Relaxed crystal structures

K3(B12H12)I (R-3m), relaxed in r2SCAN:
{"group": "R-3m", "cell": {"a": 10.194, "c": 11.191}, "sites": [["K", "9d", 0.5, 0, 0.5], ["B", "18h", 0.0579, 0.9421, 0.38], ["B", "18h", 0.0939, 0.9061, 0.5285], ["H", "18h", 0.0989, 0.9011, 0.295], ["H", "18h", 0.1605, 0.8395, 0.55], ["I", "3a", 0, 0, 0]]}

K3(BH4)(B12H12) (R3), relaxed in r2SCAN:
{"group": "R3", "cell": {"a": 10.019, "c": 11.202}, "sites": [["K", "9b", 0.4976, -0.0016, 0.5], ["B", "9b", 0.052, 0.9345, 0.3728], ["B", "9b", 0.9481, 0.0656, 0.6123], ["B", "9b", 0.084, 0.8938, 0.5207], ["B", "9b", 0.9157, 0.1064, 0.4639], ["H", "9b", 0.0895, 0.8887, 0.2882], ["H", "9b", 0.9108, 0.1112, 0.6973], ["H", "9b", 0.1441, 0.8193, 0.5417], ["H", "9b", 0.8549, 0.1808, 0.4419], ["B", "3a", 0, 0, 0.0059], ["H", "3a", 0, 0, 0.1146], ["H", "9b", 0.9367, 0.0692, 0.9687]]}

KB3H8 (Cmcm), relaxed in r2SCAN:
{"group": "Cmcm", "cell": {"a": 7.243, "b": 7.974, "c": 8.046}, "sites": [["K", "4c", 0, 0.8343, 0.25], ["B", "4c", 0, 0.4087, 0.25], ["B", "8f", 0, 0.2172, 0.3617], ["H", "8g", 0.1397, 0.4903, 0.25], ["H", "8f", 0, 0.3611, 0.4262], ["H", "16h", 0.1408, 0.1552, 0.4128]]}

K4(B3H8)2(B12H12) (C2/m), relaxed in r2SCAN:
{"group": "C2/m", "cell": {"a": 7.669, "b": 17.912, "c": 7.833, "beta": 93.66}, "sites": [["K", "4g", 0, 0.3655, 0], ["K", "4h", 0, 0.1422, 0.5], ["B", "4i", 0.2148, 0, 0.0615], ["B", "4i", 0.0527, 0, 0.2129], ["B", "8j", 0.8687, 0.0496, 0.1226], ["B", "8j", 0.0826, 0.0803, 0.0845], ["H", "4i", 0.3672, 0, 0.1078], ["H", "4i", 0.0916, 0, 0.3635], ["H", "8j", 0.7762, 0.0848, 0.2101], ["H", "8j", 0.1405, 0.1375, 0.1436], ["B", "4h", 0, 0.3949, 0.5], ["B", "8j", 0.5424, 0.1906, 0.6098], ["H", "8j", 0.6188, 0.0693, 0.4507], ["H", "8j", 0.5881, 0.1272, 0.6646], ["H", "8j", 0.6791, 0.2236, 0.6171], ["H", "8j", 0.436, 0.2135, 0.7048]]}

K2Li(BH4)(B12H12) (P1), no spin, relaxed in r2SCAN:
{"group": "P1", "cell": {"a": 6.964, "b": 8.554, "c": 8.254, "alpha": 61.02, "beta": 55.14, "gamma": 55.16}, "sites": [["K", "1a", 0.25, 0.25, 0.25], ["K", "1a", 1.0034, 0.6442, 0.6403], ["Li", "1a", 0.5566, 0.1716, 0.6925], ["B", "1a", 0.3801, 0.8557, -0.0147], ["B", "1a", 0.1809, 0.1102, 0.9329], ["B", "1a", 1.0648, -0.0437, 0.1692], ["B", "1a", 0.8549, 0.0243, 0.9156], ["B", "1a", 1.0505, 0.77, -0.0323], ["B", "1a", 0.1677, 0.925, 0.7302], ["B", "1a", 0.1796, 0.7287, 0.1246], ["B", "1a", 0.3704, -0.022, 0.7424], ["B", "1a", 0.8618, 0.1405, 0.0398], ["B", "1a", 1.0513, 0.1541, 0.7745], ["B", "1a", 0.8601, 0.9032, 0.1591], ["B", "1a", 0.3709, 0.7414, 0.8602], ["H", "1a", 0.5658, 0.7973, 0.0093], ["H", "1a", 0.223, 0.235, 0.921], ["H", "1a", 1.0295, -0.0295, 0.3224], ["H", "1a", 0.6623, 0.0834, 0.8997], ["H", "1a", 1.0033, 0.6482, -0.018], ["H", "1a", 0.2052, 0.9127, 0.575], ["H", "1a", 0.2257, 0.5789, 0.249], ["H", "1a", 0.5523, 0.0048, 0.5927], ["H", "1a", 0.6871, 0.283, 0.1011], ["H", "1a", 1.0058, 0.3051, 0.6509], ["H", "1a", 0.6795, 0.8756, 0.3057], ["H", "1a", 0.5497, 0.6014, 0.796], ["B", "1a", 0.5979, 0.4199, 0.4723], ["H", "1a", 0.489, 0.4472, 0.6432], ["H", "1a", 0.6392, 0.5582, 0.3418], ["H", "1a", 0.4682, 0.379, 0.4556], ["H", "1a", 0.7961, 0.2702, 0.4665]]}

K2B12H12 (Ama2), no spin, relaxed in r2SCAN:
{"group": "Ama2", "cell": {"a": 8.386, "b": 11.673, "c": 11.39}, "sites": [["K", "4a", 0, 0, 0.75], ["K", "4b", 0.25, 0.8775, 0.1508], ["B", "8c", 0.1439, 0.3258, 0.9242], ["B", "8c", 0.1445, 0.1517, 0.1038], ["B", "8c", 0.079, 0.2921, 0.0688], ["B", "8c", 0.0787, 0.1849, 0.9595], ["B", "4b", 0.25, 0.3796, 0.0477], ["B", "4b", 0.25, 0.0981, 0.9803], ["B", "4b", 0.25, 0.2724, 0.1588], ["B", "4b", 0.25, 0.2049, 0.8706], ["H", "8c", 0.0679, 0.3869, 0.8617], ["H", "8c", 0.0717, 0.0897, 0.1678], ["H", "8c", 0.9549, 0.3282, 0.1055], ["H", "8c", 0.9556, 0.1482, 0.9224], ["H", "4b", 0.25, 0.4799, 0.0716], ["H", "4b", 0.25, -0.0012, 0.9531], ["H", "4b", 0.25, 0.2963, 0.261], ["H", "4b", 0.25, 0.1779, 0.7686]]}

K3(B2H7)(B12H12) (P1), no spin, relaxed in r2SCAN:
{"group": "P1", "cell": {"a": 7.746, "b": 6.901, "c": 7.34, "alpha": 96.33, "beta": 85.81, "gamma": 82.21}, "sites": [["K", "1a", 0.5, 0, 0], ["K", "1a", -0.0745, 0.4476, -0.1078], ["K", "1a", -0.0117, -0.0278, 0.4582], ["B", "1a", 0.3702, 0.3064, 0.4812], ["B", "1a", 0.4296, 0.4283, 0.2892], ["B", "1a", 0.2786, 0.5545, 0.4715], ["B", "1a", 0.6138, 0.6787, 0.5209], ["B", "1a", 0.5547, 0.5566, 0.7119], ["B", "1a", 0.7056, 0.4299, 0.5299], ["B", "1a", 0.5411, 0.3078, 0.6296], ["B", "1a", 0.6364, 0.5049, 0.3207], ["B", "1a", 0.3923, 0.7098, 0.6143], ["B", "1a", 0.4432, 0.6771, 0.3723], ["B", "1a", 0.3479, 0.4808, 0.6818], ["B", "1a", 0.5919, 0.2754, 0.3875], ["H", "1a", 0.2852, 0.1739, 0.4673], ["H", "1a", 0.3847, 0.3861, 0.1392], ["H", "1a", 0.1266, 0.5949, 0.4497], ["H", "1a", 0.698, 0.8114, 0.5365], ["H", "1a", 0.5962, 0.6012, 0.8637], ["H", "1a", 0.8588, 0.3846, 0.5465], ["H", "1a", 0.579, 0.176, 0.7181], ["H", "1a", 0.7397, 0.516, 0.1949], ["H", "1a", 0.3215, 0.8643, 0.6936], ["H", "1a", 0.4071, 0.8088, 0.283], ["H", "1a", 0.2501, 0.4736, 0.8136], ["H", "1a", 0.6643, 0.1209, 0.3086], ["B", "1a", 0.0909, 0.0685, 0.0518], ["B", "1a", 0.916, 0.9117, 0.8952], ["H", "1a", 0.8412, 0.0584, 0.8444], ["H", "1a", 0.8357, 0.8502, 0.0185], ["H", "1a", -0.0352, 0.7859, 0.7666], ["H", "1a", 0.1842, 0.9741, 0.1448], ["H", "1a", 0.1707, 0.1634, 0.9554], ["H", "1a", 0.9643, 0.1625, 0.1395], ["H", "1a", 0.0753, 0.9179, 0.9333]]}

K3(B12H12)Cl (R-3m), relaxed in r2SCAN:
{"group": "R-3m", "cell": {"a": 9.868, "c": 11.028}, "sites": [["K", "9d", 0.5, 0, 0.5], ["B", "18h", 0.0597, 0.9403, 0.3786], ["B", "18h", 0.097, 0.903, 0.5291], ["H", "18h", 0.1014, 0.8986, 0.2922], ["H", "18h", 0.1655, 0.8345, 0.552], ["Cl", "3a", 0, 0, 0]]}

CsK3B12H32 (Pmm2), relaxed in r2SCAN:
{"group": "Pmm2", "cell": {"a": 7.2, "b": 8.331, "c": 8.2}, "sites": [["Cs", "1a", 0, 0, 0.8343], ["K", "1c", 0.5, 0, 0.3448], ["K", "1b", 0, 0.5, 0.1784], ["K", "1d", 0.5, 0.5, 0.6817], ["B", "1a", 0, 0, 0.4123], ["B", "1c", 0.5, 0, 0.9182], ["B", "1b", 0, 0.5, 0.6065], ["B", "1d", 0.5, 0.5, 0.1123], ["B", "2g", 0, 0.1088, 0.2274], ["B", "2h", 0.5, 0.1081, 0.7311], ["B", "2g", 0, 0.3929, 0.7927], ["B", "2h", 0.5, 0.3917, 0.2989], ["H", "2e", 0.1407, 0, 0.4912], ["H", "2e", 0.3606, 0, 0.9985], ["H", "2f", 0.1404, 0.5, 0.527], ["H", "2f", 0.3597, 0.5, 0.0324], ["H", "2g", 0, 0.1707, 0.3675], ["H", "2h", 0.5, 0.1701, 0.8715], ["H", "2g", 0, 0.3293, 0.6533], ["H", "2h", 0.5, 0.3297, 0.1585], ["H", "4i", 0.1419, 0.1581, 0.1673], ["H", "4i", 0.3585, 0.1581, 0.6708], ["H", "4i", 0.1417, 0.3445, 0.8538], ["H", "4i", 0.3582, 0.3419, 0.3589]]}
